Relaxed surfaces of Lu3TaO7 (C2221)

Miller indices refer to the conventional cell with roughly a = 7.4 Å, b = 10.3 Å, c = 7.4 Å. A slab's termination, or an adsorbate's site, needn't be the most stable one. Unless it was free, the lattice is the bulk crystal's, which may come from another functional.

A (011) slab (24 Lu, 56 O and 8 Ta atoms), relaxed in r2SCAN with the first 38 atoms held:
88
Lattice="7.4362 0 0 0 12.6488 0 0 0 26.3081" pbc="T T F"
O 0 8.395 10.942
O 3.718 1.977 11.009
O 1.543 5.362 11.075
O 6.102 5.513 11.171
Lu 1.992 7.484 11.502
Lu 5.444 7.564 11.615
Lu 5.444 0.865 11.711
Lu 3.426 4.214 11.663
Ta 7.416 4.214 11.663
Lu 0.292 10.539 11.663
Ta 3.739 10.539 11.663
Lu 1.992 0.945 11.824
O 6.102 2.916 12.155
O 1.543 3.067 12.251
O 3.718 6.452 12.317
O 0 0.033 12.384
O 2.175 9.602 12.55
O 5.052 9.642 12.724
O 3.718 12.207 12.72
O 0 4.657 13.588
O 1.334 7.221 13.584
O 5.893 7.261 13.758
O 3.718 4.181 13.924
O 0 10.411 13.991
O 5.261 1.148 14.057
O 2.384 1.299 14.153
Lu 5.711 3.27 14.484
Ta 3.697 0 14.645
Lu 7.144 0 14.645
Lu 1.726 3.349 14.597
Ta 0.021 6.324 14.645
Lu 4.01 6.324 14.645
Lu 1.726 9.299 14.693
Lu 5.711 9.379 14.806
O 2.384 11.35 15.138
O 5.261 11.501 15.234
O 0 2.238 15.299
O 3.718 8.468 15.366
O 0.02 0.337 7.577
O 1.534 3.092 7.772
O 5.867 3.094 7.894
O 5.25 9.53 7.878
O 2.99 6.887 8.141
O 3.702 0.078 8.216
O 2.322 9.683 8.249
O 0.135 6.366 8.375
Ta 0.055 2.061 8.452
Lu 5.693 11.831 8.544
Ta 3.756 8.522 8.572
Lu 1.788 5.049 8.73
Lu 1.732 11.877 8.689
Lu 7.093 8.501 8.789
Lu 4.051 2.125 8.862
Lu 5.835 5.173 8.985
O 5.325 7.378 9.375
O 7.379 10.679 9.383
O 3.788 4.347 9.493
O 5.932 1.151 9.602
O 1.267 1.204 9.753
O 0.007 3.749 9.773
O 3.572 8.807 10.526
O 5.042 11.379 10.589
O 2.168 11.475 10.8
O 5.886 5.389 15.508
O 1.324 5.484 15.719
O 7.29 8.057 15.782
O 3.725 0.466 16.535
O 4.985 3.01 16.555
O 2.214 3.063 16.706
O 0.07 12.516 16.815
O 3.661 6.184 16.925
O 1.607 9.485 16.933
Lu 2.117 11.69 17.323
Lu 0.333 2.09 17.446
Lu 3.375 8.363 17.519
Lu 5.45 4.987 17.619
Lu 5.506 11.814 17.578
Ta 0.038 8.342 17.736
Lu 1.975 5.033 17.764
Ta 3.773 2.153 17.856
O 3.853 10.497 17.933
O 7.42 4.137 18.092
O 6.04 7.18 18.059
O 6.708 9.976 18.167
O 2.149 1.12 18.414
O 1.532 7.333 18.43
O 5.252 1.123 18.536
O 3.738 3.877 18.731

A (110) slab (12 Lu, 28 O and 4 Ta atoms), relaxed in r2SCAN with the first 20 atoms held:
44
Lattice="6.3622 0 0 0 7.3061 0 0 0 27.1783" pbc="T T F"
O 2.319 6.958 11.359
Ta 4.177 0 11.639
Lu 1.233 1.757 11.659
Ta 4.201 3.653 11.673
Lu 0.784 5.41 11.653
O 6.06 3.305 11.952
O 3.58 1.827 12.094
O 6.127 0.183 12.162
O 3.878 4.001 13.524
O 4.055 7.123 13.654
O 1.176 1.827 13.826
O 1.082 5.48 13.894
Lu 6.192 0 14.436
Lu 3.249 1.896 14.459
Lu 0.171 3.653 14.91
Lu 3.113 5.549 14.887
O 5.28 1.827 15.452
O 5.186 5.48 15.52
O 2.307 3.47 15.692
O 2.484 0.348 15.822
O 6.152 7.289 7.664
O 3.057 1.803 7.855
O 3.09 5.57 8.106
Lu 5.142 1.747 8.413
Lu 1.784 0.041 8.462
Lu 5.081 5.778 8.833
Lu 2.303 3.672 8.922
O 0.845 1.885 9.483
O 0.721 5.319 9.453
O 4.43 3.501 9.608
O 4.492 0.363 9.801
O 2.285 3.854 11.162
O 4.774 5.497 11.233
O 0.163 3.731 17.101
O 2.893 5.501 17.116
O 0.302 6.963 17.517
Ta 2.232 0.027 17.608
Lu 5.564 1.77 17.63
Lu 5.147 5.363 17.622
Ta 2.15 3.692 17.822
O 4.053 3.322 18.131
O 1.581 1.793 18.198
O 4.029 0.25 18.255
O 1.559 4.693 19.175

A (021) slab (18 Lu, 42 O and 6 Ta atoms), relaxed in r2SCAN with the first 27 atoms held:
66
Lattice="7.4362 0 0 -3.7181 8.9461 0 0 0 28.697" pbc="T T F"
O 1.543 3.865 11.836
O 2.175 8.354 11.814
O -1.334 4.04 11.876
O -2.384 8.45 11.965
O 3.718 5.307 12.644
Ta -0.021 2.979 12.774
Lu 3.426 2.979 12.774
O 3.718 0.651 12.903
O 1.334 6.454 13.583
O 6.102 1.919 13.671
O 1.543 2.093 13.711
O -1.543 6.55 13.734
Lu 1.726 8.784 13.935
Lu -1.726 8.896 14.015
O 0 4.038 14.441
O 3.718 8.224 14.847
O 3.718 3.702 14.917
Ta 0.021 5.963 14.882
Lu 4.01 5.963 14.882
O 0 7.888 15.323
Lu 5.711 3.029 15.749
Lu 1.726 3.142 15.828
O -1.543 5.375 16.03
O 5.261 0.886 16.053
O 2.384 1.06 16.093
O 1.334 5.471 16.181
O 0 2.328 16.861
O -2.314 6.074 7.379
O 1.908 5.976 8.368
O 3.46 3.694 8.547
Ta 3.784 5.554 8.526
Lu -0.271 5.711 8.613
O 0.064 3.677 8.93
O 1.517 0.571 9.447
O 5.848 0.634 9.578
Lu 1.825 2.72 9.697
O 5.312 5.08 9.729
Lu 5.695 2.93 9.918
O 3.672 6.922 10.133
Ta -3.685 8.911 10.483
O -0.01 6.784 10.56
Lu 4.024 0.064 10.845
O 3.747 2.243 10.766
O -0.007 1.851 11.169
Lu 1.981 6.111 11.58
Lu -2.021 6.194 11.615
Ta 3.706 0.051 17.011
Lu 3.451 8.862 17.011
O 3.716 6.655 17.074
O 4.957 3.594 17.737
O 2.227 3.625 17.897
O -1.314 7.951 18.038
Lu -1.959 5.758 18.111
O 1.565 8.089 18.05
Lu 1.961 5.848 18.192
O 3.748 1.263 18.54
O -0.01 5.102 18.84
Lu 0.269 2.993 18.921
O 0.061 0.632 19.188
Ta 3.762 3.3 19.249
O 3.738 5.185 19.528
Lu 2.189 0.373 19.862
Lu 5.371 0.492 19.886
O 2.151 2.518 20.171
O 5.335 2.617 20.163
O 0.083 8.665 20.902
